Relaxed structures: P3121 AlPO4(10-10) on C2/c Nb2O5(100)

1 cell of AlPO4(10-10) on 2 of Nb2O5(100), with [1-210] along [010]; the film is strained by +1.9% and −0.5% in the plane and −1.1% along its normal. The learned potential PET-MAD placed the film on the substrate, for up to three pairs of terminations. DFT then relaxed up to 6 Å on each side of the interface, with the rest of the substrate held and the rest of the film rigid, and the same atoms of each slab alone.

The interface (15 Al, 24 Nb, 120 O and 15 P atoms), relaxed in r2SCAN+rVV10:
174
Lattice="4.868 0 0 0 11.0894 0 0 0 56" pbc="T T F"
O 4.728 2.349 7.017
O 0.142 5.122 7.02
O 4.728 7.894 7.017
O 0.142 10.666 7.02
Nb 3.782 0.767 7.818
O 2.331 2.125 7.802
Nb 1.077 3.539 7.817
O 2.537 4.896 7.8
Nb 3.782 6.312 7.818
O 2.331 7.67 7.802
Nb 1.077 9.084 7.817
O 2.537 10.441 7.8
O 4.353 0.87 9.609
O 0.513 3.641 9.61
O 4.353 6.415 9.609
O 0.513 9.186 9.61
O 2.152 0.005 10.945
O 2.714 2.777 10.945
O 2.152 5.55 10.945
O 2.714 8.322 10.945
Nb 3.685 1.32 11.347
Nb 1.184 4.093 11.347
Nb 3.685 6.865 11.347
Nb 1.184 9.637 11.347
O 0.352 2.2 12.152
O 4.516 4.972 12.152
O 0.352 7.744 12.152
O 4.516 10.517 12.152
O 2.786 1.142 13.244
O 2.082 3.915 13.244
O 2.786 6.687 13.244
O 2.082 9.459 13.244
Nb 1.259 2.033 14.059
Nb 3.609 4.805 14.059
Nb 1.259 7.578 14.059
Nb 3.609 10.35 14.059
O 0.276 0.571 14.442
O 4.592 3.344 14.442
O 0.276 6.116 14.442
O 4.592 8.888 14.442
O 1.948 2.5 15.781
O 2.92 5.272 15.781
O 1.948 8.045 15.781
O 2.92 10.817 15.781
O 4.592 1.657 17.121
O 0.276 4.429 17.121
O 4.592 7.201 17.121
O 0.276 9.974 17.121
Nb 3.609 0.195 17.503
Nb 1.259 2.967 17.503
Nb 3.609 5.739 17.503
Nb 1.259 8.512 17.503
O 2.082 1.086 18.318
O 2.786 3.858 18.318
O 2.082 6.63 18.318
O 2.786 9.403 18.318
O 4.525 0.025 19.418
O 0.363 2.797 19.417
O 4.52 5.587 19.405
O 0.347 8.341 19.409
Nb 3.7 3.691 20.206
Nb 1.173 6.47 20.238
Nb 3.675 9.244 20.197
Nb 1.176 0.927 20.269
O 2.728 2.232 20.61
O 2.15 5.013 20.606
O 2.701 7.779 20.619
O 2.176 10.543 20.622
O 4.384 4.238 21.898
O 4.413 9.633 21.933
O 0.544 1.321 21.986
O 0.506 6.899 22.009
O 2.254 3.093 23.339
O 2.599 0.181 23.513
Nb 3.61 4.234 23.635
O 2.246 8.559 23.725
Nb 3.743 9.793 23.666
O 2.565 5.842 23.754
Nb 1.06 7.078 23.79
Nb 1.085 1.422 23.864
O 4.711 2.753 24.319
O 0.128 11.013 24.532
O 4.662 8.267 24.553
O 0.129 5.525 24.771
O 2.092 1.844 25.645
O 3.225 4.124 26.004
P 2.261 3.045 26.535
Al 4.782 5.078 26.469
O 0.938 3.701 26.917
O 1.069 6.55 27.097
O 2.817 2.477 27.885
O 4.175 5.487 28.266
P 0.44 6.505 28.473
O 4.813 7.87 29.003
Al 1.827 2.225 29.229
O 0.202 2.837 29.473
O 1.449 6.018 29.579
O 1.883 0.637 29.901
O 2.73 9.403 30.304
O 2.754 3.489 30.422
Al 4.274 8.604 30.46
P 4.296 3.169 30.73
P 1.837 10.509 30.837
Al 1.679 4.991 30.904
O 0.423 9.955 30.974
O 0.094 4.35 31.42
O 4.289 1.931 31.61
O 4.144 7.313 31.675
O 2.305 11.003 32.219
O 2.393 5.623 32.353
Al 3.264 1.245 32.818
P 3.269 6.789 32.818
O 2.398 7.958 33.283
O 2.308 2.579 33.417
O 4.159 6.272 33.944
O 4.233 0.563 34.087
O 0.357 3.615 34.545
O 0.194 9.325 34.553
P 1.776 3.094 34.751
Al 1.777 8.638 34.756
Al 4.211 4.937 35.071
P 4.21 10.483 35.075
O 2.627 4.253 35.276
O 2.792 9.96 35.282
O 1.8 1.923 35.736
O 1.724 7.302 35.88
O 4.739 11.003 36.409
O 4.827 5.623 36.543
Al 0.83 1.245 37.008
P 0.835 6.789 37.008
O 4.832 7.958 37.474
O 4.742 2.579 37.607
O 1.725 6.272 38.135
O 1.799 0.563 38.277
O 2.792 3.615 38.736
O 2.628 9.325 38.743
P 4.21 3.094 38.942
Al 4.211 8.638 38.946
Al 1.777 4.937 39.261
P 1.776 10.483 39.265
O 0.193 4.253 39.466
O 0.358 9.96 39.472
O 4.234 1.923 39.926
O 4.158 7.302 40.07
O 2.305 11.003 40.599
O 2.393 5.623 40.734
Al 3.264 1.245 41.198
P 3.269 6.789 41.199
O 2.398 7.958 41.664
O 2.308 2.579 41.797
O 4.15 6.266 42.334
O 4.197 0.476 42.472
O 0.023 9.179 42.869
O 0.383 3.598 42.962
Al 1.659 8.507 43.139
P 1.799 3.078 43.156
P 4.167 10.395 43.436
Al 4.255 4.954 43.525
O 2.7 4.168 43.709
O 2.633 10.073 43.775
O 1.809 1.853 44.095
O 1.817 7.266 44.275
O 4.858 10.796 44.741
Al 1.633 0.359 44.905
O 0.118 5.566 44.936
P 1.051 6.654 45.521
O 0.073 7.837 45.888
O 2.149 0.322 46.498
O 1.936 6.221 46.597
Al 4.47 8.899 47.102
O 2.811 9.169 47.245
P 2.096 10.479 47.777
O 0.609 10.013 47.867
O 2.665 11.084 48.967

The strained slab of P3121 AlPO4(10-10) alone (15 Al, 60 O and 15 P atoms), relaxed in r2SCAN+rVV10:
90
Lattice="4.868 0 0 0 11.0894 0 0 0 38.4" pbc="T T F"
O 2.044 4.121 7.668
O 4.506 3.906 8.468
P 1.059 3.413 8.572
O 1.093 1.873 8.802
Al 3.058 4.919 9.085
O 1.709 6.303 9.231
O 1.88 3.72 10.002
O 4.25 5.724 10.176
P 0.707 6.492 10.374
Al 1.409 1.998 10.58
O 0.275 7.945 10.7
O 4.688 2.554 11.132
O 1.939 0.656 11.569
O 1.458 6.032 11.637
O 2.92 9.486 12.001
Al 4.417 8.582 12.183
O 2.711 3.377 12.403
P 4.207 3.007 12.502
P 1.957 10.532 12.554
O 0.574 9.916 12.68
Al 1.714 4.81 12.789
O 0.112 4.185 13.072
O 4.414 1.809 13.415
O 4.173 7.316 13.413
O 2.351 10.996 13.98
O 2.439 5.616 14.114
Al 3.31 1.238 14.578
P 3.315 6.782 14.579
O 2.444 7.951 15.044
O 2.354 2.572 15.178
O 4.205 6.265 15.705
O 4.279 0.556 15.848
O 0.403 3.609 16.306
O 0.24 9.318 16.314
P 1.822 3.087 16.512
Al 1.823 8.632 16.517
Al 4.257 4.931 16.832
P 4.256 10.476 16.836
O 2.673 4.246 17.037
O 2.838 9.953 17.043
O 1.846 1.916 17.497
O 1.77 7.295 17.64
O 4.785 10.996 18.17
O 0.005 5.616 18.304
Al 0.876 1.238 18.769
P 0.881 6.782 18.769
O 0.01 7.951 19.235
O 4.788 2.572 19.368
O 1.771 6.265 19.895
O 1.845 0.556 20.038
O 2.837 3.609 20.497
O 2.674 9.318 20.504
P 4.256 3.087 20.703
Al 4.257 8.632 20.707
Al 1.823 4.931 21.022
P 1.822 10.476 21.026
O 0.239 4.246 21.227
O 0.404 9.953 21.233
O 4.28 1.916 21.687
O 4.204 7.295 21.831
O 2.351 10.996 22.36
O 2.439 5.616 22.495
Al 3.31 1.238 22.959
P 3.315 6.782 22.96
O 2.444 7.951 23.425
O 2.354 2.572 23.558
O 4.196 6.26 24.095
O 4.243 0.469 24.233
O 0.069 9.172 24.63
O 0.429 3.591 24.723
P 1.845 3.071 24.917
Al 1.705 8.5 24.9
P 4.213 10.388 25.197
Al 4.301 4.947 25.286
O 2.746 4.161 25.47
O 2.679 10.066 25.536
O 1.855 1.846 25.855
O 1.863 7.259 26.036
O 0.036 10.79 26.502
Al 1.679 0.352 26.666
O 0.164 5.559 26.697
P 1.097 6.647 27.282
O 0.119 7.83 27.649
O 2.195 0.315 28.259
O 1.982 6.215 28.358
Al 4.516 8.892 28.863
O 2.857 9.162 29.006
P 2.142 10.472 29.538
O 0.655 10.006 29.627
O 2.711 11.077 30.728
